Relaxed crystal structures

MgPdBi2 (I4/mmm), relaxed in r2SCAN+rVV10:
{"group": "I4/mmm", "cell": {"a": 4.551, "c": 18.424}, "sites": [["Mg", "4e", 0, 0, 0.0879], ["Pd", "4c", 0, 0.5, 0], ["Bi", "4d", 0, 0.5, 0.25], ["Bi", "4e", 0, 0, 0.4033]]}

MgPdBi2 (P-3m1), relaxed in r2SCAN+rVV10:
{"group": "P-3m1", "cell": {"a": 4.538, "c": 5.504}, "sites": [["Mg", "1a", 0, 0, 0], ["Pd", "1b", 0, 0, 0.5], ["Bi", "2d", "1/3", "2/3", 0.2855]]}

MgPdBi2 (P3m1), relaxed in r2SCAN+rVV10:
{"group": "P3m1", "cell": {"a": 4.543, "c": 5.818}, "sites": [["Bi", "1a", 0, 0, 0], ["Pd", "1b", "1/3", "2/3", 0.1626], ["Mg", "1c", "2/3", "1/3", 0.3328], ["Bi", "1b", "1/3", "2/3", 0.6305]]}

Mg3Pd3Bi4 (R3m), no spin, relaxed in r2SCAN+rVV10:
{"group": "R3m", "cell": {"a": 4.576, "c": 39.078}, "sites": [["Bi", "3a", 0, 0, 0], ["Pd", "3a", "1/3", "2/3", 0.024], ["Mg", "3a", "2/3", "1/3", 0.049], ["Bi", "3a", "1/3", "2/3", 0.0946], ["Pd", "3a", "2/3", "1/3", 0.1188], ["Mg", "3a", 0, 0, 0.1414], ["Bi", "3a", "2/3", "1/3", 0.1899], ["Pd", "3a", 0, 0, 0.2126], ["Mg", "3a", "1/3", "2/3", 0.2356], ["Bi", "3a", 0, 0, 0.2829]]}

MgPdBi2 (Cmcm), relaxed in r2SCAN+rVV10:
{"group": "Cmcm", "cell": {"a": 3.89, "b": 11.688, "c": 8.487}, "sites": [["Mg", "4c", 0, 0.077, 0.25], ["Pd", "4c", 0, 0.7457, 0.25], ["Bi", "8f", 0, 0.3669, 0.0467]]}

MgPdBi2 (Cmce), relaxed in r2SCAN+rVV10:
{"group": "Cmce", "cell": {"a": 16.939, "b": 6.755, "c": 6.826}, "sites": [["Pd", "8d", 0.0838, 0, 0], ["Mg", "8f", 0, 0.1781, 0.3199], ["Bi", "16g", 0.1559, 0.3394, 0.1617]]}

MgPdBi2 (P3m1), relaxed in r2SCAN+rVV10:
{"group": "P3m1", "cell": {"a": 4.584, "c": 22.306}, "sites": [["Bi", "1a", 0, 0, 0], ["Pd", "1b", "1/3", "2/3", 0.0368], ["Mg", "1c", "2/3", "1/3", 0.079], ["Bi", "1b", "1/3", "2/3", 0.1615], ["Pd", "1c", "2/3", "1/3", 0.2022], ["Mg", "1a", 0, 0, 0.2444], ["Bi", "1c", "2/3", "1/3", 0.3267], ["Pd", "1a", 0, 0, 0.3684], ["Mg", "1b", "1/3", "2/3", 0.4094], ["Bi", "1a", 0, 0, 0.4924], ["Pd", "1b", "1/3", "2/3", 0.5355], ["Mg", "1c", "2/3", "1/3", 0.5683], ["Bi", "1b", "1/3", "2/3", 0.6592], ["Bi", "1a", 0, 0, 0.7348], ["Bi", "1c", "2/3", "1/3", 0.8273], ["Bi", "1b", "1/3", "2/3", 0.9027]]}

MgPdBi2 (P3m1), relaxed in r2SCAN+rVV10:
{"group": "P3m1", "cell": {"a": 4.605, "c": 27.629}, "sites": [["Bi", "1a", 0, 0, 0], ["Pd", "1b", "1/3", "2/3", 0.0324], ["Mg", "1c", "2/3", "1/3", 0.0699], ["Bi", "1b", "1/3", "2/3", 0.1341], ["Pd", "1c", "2/3", "1/3", 0.1673], ["Mg", "1a", 0, 0, 0.1997], ["Bi", "1c", "2/3", "1/3", 0.267], ["Pd", "1a", 0, 0, 0.3023], ["Mg", "1b", "1/3", "2/3", 0.3253], ["Bi", "1a", 0, 0, 0.4016], ["Bi", "1c", "2/3", "1/3", 0.4604], ["Bi", "1b", "1/3", "2/3", 0.5372], ["Bi", "1a", 0, 0, 0.5964], ["Bi", "1c", "2/3", "1/3", 0.6726], ["Bi", "1b", "1/3", "2/3", 0.7314], ["Mg", "1a", 0, 0, 0.8072], ["Pd", "1b", "1/3", "2/3", 0.8305], ["Bi", "1c", "2/3", "1/3", 0.8663], ["Mg", "1b", "1/3", "2/3", 0.9298], ["Pd", "1c", "2/3", "1/3", 0.9669]]}

MgPdBi2 (Pm), relaxed in r2SCAN+rVV10:
{"group": "Pm", "cell": {"a": 4.597, "b": 4.546, "c": 19.374, "beta": 90.19}, "sites": [["Mg", "1a", 0, 0, 0.005], ["Bi", "1b", 0.5037, 0.5, 0], ["Pd", "1a", 0.499, 0, 0.0824], ["Mg", "1b", 0.4991, 0.5, 0.1661], ["Bi", "1a", 0, 0, 0.1659], ["Pd", "1b", 0.0002, 0.5, 0.2485], ["Mg", "1a", 0.0014, 0, 0.3309], ["Bi", "1b", 0.5015, 0.5, 0.3315], ["Pd", "1a", 0.5029, 0, 0.4147], ["Mg", "1b", 0.5017, 0.5, 0.497], ["Bi", "1a", 0.0044, 0, 0.4952], ["Pd", "1b", 0.0007, 0.5, 0.5785], ["Bi", "1a", -0.0397, 0, 0.6774], ["Bi", "1b", 0.4978, 0.5, 0.665], ["Bi", "1a", 0.0069, 0, 0.8488], ["Bi", "1b", 0.4572, 0.5, 0.8358]]}

MgPdBi2 (Amm2), relaxed in r2SCAN+rVV10:
{"group": "Amm2", "cell": {"a": 4.313, "b": 4.073, "c": 10.555}, "sites": [["Pd", "2a", 0, 0, 0], ["Mg", "2b", 0.5, 0, 0.1527], ["Bi", "2a", 0, 0, 0.723], ["Bi", "2b", 0.5, 0, 0.4345]]}

MgPdBi2 (P3m1), relaxed in r2SCAN+rVV10:
{"group": "P3m1", "cell": {"a": 4.553, "c": 113.552}, "sites": [["Bi", "1a", 0, 0, 0.0007], ["Pd", "1b", "1/3", "2/3", 0.0079], ["Mg", "1c", "2/3", "1/3", 0.0162], ["Bi", "1b", "1/3", "2/3", 0.0324], ["Pd", "1c", "2/3", "1/3", 0.0405], ["Mg", "1a", 0, 0, 0.0489], ["Bi", "1c", "2/3", "1/3", 0.065], ["Pd", "1a", 0, 0, 0.0733], ["Mg", "1b", "1/3", "2/3", 0.0815], ["Bi", "1a", 0, 0, 0.0979], ["Pd", "1b", "1/3", "2/3", 0.106], ["Mg", "1c", "2/3", "1/3", 0.1142], ["Bi", "1b", "1/3", "2/3", 0.1306], ["Pd", "1c", "2/3", "1/3", 0.1387], ["Mg", "1a", 0, 0, 0.1468], ["Bi", "1c", "2/3", "1/3", 0.1632], ["Pd", "1a", 0, 0, 0.1714], ["Mg", "1b", "1/3", "2/3", 0.1795], ["Bi", "1a", 0, 0, 0.1959], ["Pd", "1b", "1/3", "2/3", 0.2041], ["Mg", "1c", "2/3", "1/3", 0.2122], ["Bi", "1b", "1/3", "2/3", 0.2286], ["Pd", "1c", "2/3", "1/3", 0.2368], ["Mg", "1a", 0, 0, 0.2449], ["Bi", "1c", "2/3", "1/3", 0.2613], ["Pd", "1a", 0, 0, 0.2694], ["Mg", "1b", "1/3", "2/3", 0.2776], ["Bi", "1a", 0, 0, 0.294], ["Pd", "1b", "1/3", "2/3", 0.3021], ["Mg", "1c", "2/3", "1/3", 0.3103], ["Bi", "1b", "1/3", "2/3", 0.3267], ["Pd", "1c", "2/3", "1/3", 0.3348], ["Mg", "1a", 0, 0, 0.343], ["Bi", "1c", "2/3", "1/3", 0.3594], ["Pd", "1a", 0, 0, 0.3675], ["Mg", "1b", "1/3", "2/3", 0.3757], ["Bi", "1a", 0, 0, 0.392], ["Pd", "1b", "1/3", "2/3", 0.4002], ["Mg", "1c", "2/3", "1/3", 0.4084], ["Bi", "1b", "1/3", "2/3", 0.4247], ["Pd", "1c", "2/3", "1/3", 0.4329], ["Mg", "1a", 0, 0, 0.4411], ["Bi", "1c", "2/3", "1/3", 0.4574], ["Pd", "1a", 0, 0, 0.4656], ["Mg", "1b", "1/3", "2/3", 0.4737], ["Bi", "1a", 0, 0, 0.4901], ["Pd", "1b", "1/3", "2/3", 0.4983], ["Mg", "1c", "2/3", "1/3", 0.5064], ["Bi", "1b", "1/3", "2/3", 0.5228], ["Pd", "1c", "2/3", "1/3", 0.5309], ["Mg", "1a", 0, 0, 0.5391], ["Bi", "1c", "2/3", "1/3", 0.5555], ["Pd", "1a", 0, 0, 0.5637], ["Mg", "1b", "1/3", "2/3", 0.5719], ["Bi", "1a", 0, 0, 0.5882], ["Pd", "1b", "1/3", "2/3", 0.5965], ["Mg", "1c", "2/3", "1/3", 0.6045], ["Bi", "1b", "1/3", "2/3", 0.6209], ["Pd", "1c", "2/3", "1/3", 0.6297], ["Mg", "1a", 0, 0, 0.6351], ["Bi", "1c", "2/3", "1/3", 0.654], ["Bi", "1b", "1/3", "2/3", 0.6684], ["Bi", "1a", 0, 0, 0.6882], ["Bi", "1c", "2/3", "1/3", 0.7025], ["Bi", "1b", "1/3", "2/3", 0.7229], ["Bi", "1a", 0, 0, 0.737], ["Bi", "1c", "2/3", "1/3", 0.7576], ["Bi", "1b", "1/3", "2/3", 0.7717], ["Bi", "1a", 0, 0, 0.7925], ["Bi", "1c", "2/3", "1/3", 0.8066], ["Bi", "1b", "1/3", "2/3", 0.8274], ["Bi", "1a", 0, 0, 0.8415], ["Bi", "1c", "2/3", "1/3", 0.8623], ["Bi", "1b", "1/3", "2/3", 0.8764], ["Bi", "1a", 0, 0, 0.8971], ["Bi", "1c", "2/3", "1/3", 0.9113], ["Bi", "1b", "1/3", "2/3", 0.9318], ["Bi", "1a", 0, 0, 0.9461], ["Bi", "1c", "2/3", "1/3", 0.9663], ["Bi", "1b", "1/3", "2/3", 0.9807]]}

MgPdBi2 (Pmn21), relaxed in r2SCAN+rVV10:
{"group": "Pmn2_1", "cell": {"a": 4.558, "b": 40.905, "c": 6.49}, "sites": [["Mg", "2a", 0, 0.0276, 0.0005], ["Mg", "2a", 0, 0.1381, 0.0004], ["Mg", "2a", 0, 0.2491, 0.0051], ["Mg", "2a", 0, 0.6979, 0.9916], ["Mg", "2a", 0, 0.8068, 1.0001], ["Mg", "2a", 0, 0.9171, 0.0003], ["Pd", "2a", 0, 0.0829, 0.2509], ["Pd", "2a", 0, 0.1935, 0.2511], ["Pd", "2a", 0, 0.3053, 0.2552], ["Pd", "2a", 0, 0.7509, 0.2511], ["Pd", "2a", 0, 0.8617, 0.2513], ["Pd", "2a", 0, 0.9723, 0.2509], ["Bi", "2a", 0, 0.0276, 0.5025], ["Bi", "2a", 0, 0.1382, 0.5023], ["Bi", "2a", 0, 0.2486, 0.5008], ["Bi", "2a", 0, 0.3563, 0.5541], ["Bi", "2a", 0, 0.3647, 0.0198], ["Bi", "2a", 0, 0.4682, 0.5562], ["Bi", "2a", 0, 0.4765, 0.0201], ["Bi", "2a", 0, 0.5804, 0.5548], ["Bi", "2a", 0, 0.5888, 0.0185], ["Bi", "2a", 0, 0.6953, 0.4947], ["Bi", "2a", 0, 0.8062, 0.5027], ["Bi", "2a", 0, 0.9171, 0.5028]]}
